Relaxed structures: Ba2OCl2

In Ba2OCl2, every Ba atom was replaced by Ca or Sr. Each began in the structure of Ba2OCl2, and the atoms and the lattice relaxed within its symmetry.

Ba2OCl2 (Cmmm), unstable to distortion according to a learned potential, relaxed in r2SCAN (VASP):
{"group": "Cmmm", "cell": {"a": 5.246, "b": 14.603, "c": 3.654}, "sites": [["Ba", "4j", 0, 0.3777, 0.5], ["Cl", "4i", 0, 0.1732, 0], ["O", "2b", 0, 0.5, 0]]}

Ba2OCl2 (Cmmm), unstable to distortion according to a learned potential, relaxed in PBEsol (Quantum ESPRESSO):
{"group": "Cmmm", "cell": {"a": 5.164, "b": 14.526, "c": 3.623}, "sites": [["Ba", "4j", 0, 0.3771, 0.5], ["Cl", "4i", 0, 0.174, 0], ["O", "2b", 0, 0.5, 0]]}

Ba2OCl2 (Cmmm), unstable to distortion according to a learned potential, relaxed in LDA (VASP):
{"group": "Cmmm", "cell": {"a": 5.083, "b": 14.254, "c": 3.562}, "sites": [["Ba", "4j", 0, 0.3764, 0.5], ["Cl", "4i", 0, 0.1734, 0], ["O", "2b", 0, 0.5, 0]]}

Ca2OCl2 (Cmmm), unstable to distortion according to a learned potential, relaxed in PBEsol (Quantum ESPRESSO):
{"group": "Cmmm", "cell": {"a": 5.03, "b": 12.292, "c": 3.26}, "sites": [["Ca", "4j", 0, 0.3749, 0.5], ["Cl", "4i", 0, 0.172, 0], ["O", "2b", 0, 0.5, 0]]}

Ca2OCl2 (Cmmm), unstable to distortion according to a learned potential, relaxed in LDA (VASP):
{"group": "Cmmm", "cell": {"a": 4.874, "b": 12.22, "c": 3.211}, "sites": [["Ca", "4j", 0, 0.3752, 0.5], ["Cl", "4i", 0, 0.1704, 0], ["O", "2b", 0, 0.5, 0]]}

Sr2OCl2 (Cmmm), unstable to distortion according to a learned potential, relaxed in LDA (VASP):
{"group": "Cmmm", "cell": {"a": 4.903, "b": 13.414, "c": 3.395}, "sites": [["Cl", "4i", 0, 0.1728, 0], ["O", "2b", 0, 0.5, 0], ["Sr", "4j", 0, 0.3768, 0.5]]}

Sr2OCl2 (Cmmm), held on the lattice of Ba2OCl2, relaxed in r2SCAN (VASP):
{"group": "Cmmm", "cell": {"a": 5.246, "b": 14.602, "c": 3.654}, "sites": [["Cl", "4i", 0, 0.1741, 0], ["O", "2b", 0, 0.5, 0], ["Sr", "4j", 0, 0.3838, 0.5]]}

Sr2OCl2 (Cmmm), held on the lattice of Ba2OCl2, relaxed in PBEsol (Quantum ESPRESSO):
{"group": "Cmmm", "cell": {"a": 5.164, "b": 14.525, "c": 3.623}, "sites": [["Cl", "4i", 0, 0.1741, 0], ["O", "2b", 0, 0.5, 0], ["Sr", "4j", 0, 0.3843, 0.5]]}

Sr2OCl2 (Cmmm), held on the lattice of Ba2OCl2, relaxed in LDA (VASP):
{"group": "Cmmm", "cell": {"a": 5.083, "b": 14.255, "c": 3.562}, "sites": [["Cl", "4i", 0, 0.175, 0], ["O", "2b", 0, 0.5, 0], ["Sr", "4j", 0, 0.3824, 0.5]]}
